Relaxed surfaces of Sn2Ni2SbIn (R-3m)

Miller indices refer to the conventional cell with roughly a = 4.4 Å, c = 43.2 Å. A slab's termination, or an adsorbate's site, needn't be the most stable one. Unless it was free, the lattice is the bulk crystal's, which may come from another functional.

A (0001) slab (2 In, 4 Ni, 2 Sb and 4 Sn atoms), relaxed in r2SCAN:
12
Lattice="4.4017 0 0 -2.2008 3.812 0 0 0 26.7434" pbc="T T F"
Sb 0 0 7.156
Ni 0 2.541 8.029
In 2.201 1.271 8.849
Sn 0 2.541 10.662
Ni 2.201 1.271 11.596
Sn 0 0 12.465
Sn 2.201 1.271 14.279
Ni 0 0 15.148
Sn 0 2.541 16.082
In 0 0 17.894
Ni 0 2.541 18.715
Sb 2.201 1.271 19.587

A (0001) slab with H added as an adsorbate (1 H, 6 In, 12 Ni, 6 Sb and 12 Sn atoms), relaxed in r2SCAN with the first 18 atoms held:
37
Lattice="0 7.6239 0 -6.6025 3.812 0 0 0 26.7434" pbc="T T F"
Sb 0 0 5.906
Sb -2.201 3.812 5.906
Sb -4.402 7.624 5.906
Ni -4.402 2.541 6.779
Ni 0 2.541 6.779
Ni -2.201 6.353 6.779
In -2.201 1.271 7.599
In -4.402 5.083 7.599
In 0 5.083 7.599
Sn -4.402 2.541 9.412
Sn 0 2.541 9.412
Sn -2.201 6.353 9.412
Ni -2.201 1.271 10.346
Ni -4.402 5.083 10.346
Ni 0 5.083 10.346
Sn 0 0 11.215
Sn -2.201 3.812 11.215
Sn -4.402 7.624 11.215
Sn -2.204 1.273 13.025
Sn -4.402 5.08 13.025
Sn -6.6 8.897 13.025
Ni -6.601 3.812 13.89
Ni -2.202 3.812 13.89
Ni -4.402 7.626 13.89
Sn 0 2.542 14.841
Sn -2.201 6.354 14.841
Sn -4.402 2.542 14.862
In -6.59 3.805 16.639
In -2.214 3.805 16.639
In -4.402 7.639 16.639
Ni 0 2.542 17.444
Ni -2.2 6.354 17.444
Ni -4.402 2.542 17.541
Sb -2.164 1.25 18.373
Sb -4.402 5.125 18.373
Sb -0.037 5.062 18.373
H -4.402 10.162 19.014

A (0001) slab with H added as an adsorbate (1 H, 6 In, 12 Ni, 6 Sb and 12 Sn atoms), relaxed in r2SCAN with the first 18 atoms held:
37
Lattice="0 7.6239 0 -6.6025 3.812 0 0 0 26.7434" pbc="T T F"
Sb 0 0 5.906
Sb -2.201 3.812 5.906
Sb -4.402 7.624 5.906
Ni -4.402 2.541 6.779
Ni 0 2.541 6.779
Ni -2.201 6.353 6.779
In -2.201 1.271 7.599
In -4.402 5.083 7.599
In 0 5.083 7.599
Sn -4.402 2.541 9.412
Sn 0 2.541 9.412
Sn -2.201 6.353 9.412
Ni -2.201 1.271 10.346
Ni -4.402 5.083 10.346
Ni 0 5.083 10.346
Sn 0 0 11.215
Sn -2.201 3.812 11.215
Sn -4.402 7.624 11.215
Sn -2.201 1.271 13.027
Sn -4.402 5.083 13.017
Sn 0 5.083 13.027
Ni -2.196 3.809 13.887
Ni -4.402 7.629 13.887
Ni -0.005 7.621 13.887
Sn -4.402 2.563 14.844
Sn -6.584 6.342 14.844
Sn -2.22 6.342 14.844
In -2.148 3.781 16.63
In -0.053 7.593 16.63
In -4.402 7.685 16.63
Ni -4.402 2.554 17.463
Ni -6.591 6.347 17.463
Ni -2.212 6.347 17.463
Sb -4.402 5.083 18.283
Sb -2.201 1.271 18.371
Sb 0 5.083 18.371
H -4.402 5.083 19.996

A (0001) slab with CO added as an adsorbate (1 C, 6 In, 12 Ni, 1 O, 6 Sb and 12 Sn atoms), relaxed in r2SCAN with the first 18 atoms held:
38
Lattice="0 7.6239 0 -6.6025 3.812 0 0 0 26.7434" pbc="T T F"
Sb 0 0 5.906
Sb -2.201 3.812 5.906
Sb -4.402 7.624 5.906
Ni -4.402 2.541 6.779
Ni 0 2.541 6.779
Ni -2.201 6.353 6.779
In -2.201 1.271 7.599
In -4.402 5.083 7.599
In 0 5.083 7.599
Sn -4.402 2.541 9.412
Sn 0 2.541 9.412
Sn -2.201 6.353 9.412
Ni -2.201 1.271 10.346
Ni -4.402 5.083 10.346
Ni 0 5.083 10.346
Sn 0 0 11.215
Sn -2.201 3.812 11.215
Sn -4.402 7.624 11.215
Sn -4.393 5.078 13.013
Sn 0 5.092 13.013
Sn -2.209 8.89 13.013
Ni 0 0.025 13.899
Ni -2.179 3.799 13.899
Ni -4.423 7.612 13.899
Sn -4.402 2.541 14.818
Sn -2.201 6.353 14.818
Sn 0 2.541 14.872
In 0 0.082 16.624
In -2.129 3.77 16.624
In -4.473 7.582 16.624
Ni -4.402 2.541 17.398
Ni -2.201 6.353 17.398
Ni 0 2.541 17.811
Sb -4.25 4.994 18.352
Sb 0 5.258 18.351
Sb -2.352 8.807 18.35
C 0.001 2.542 19.582
O -6.6 6.355 20.73
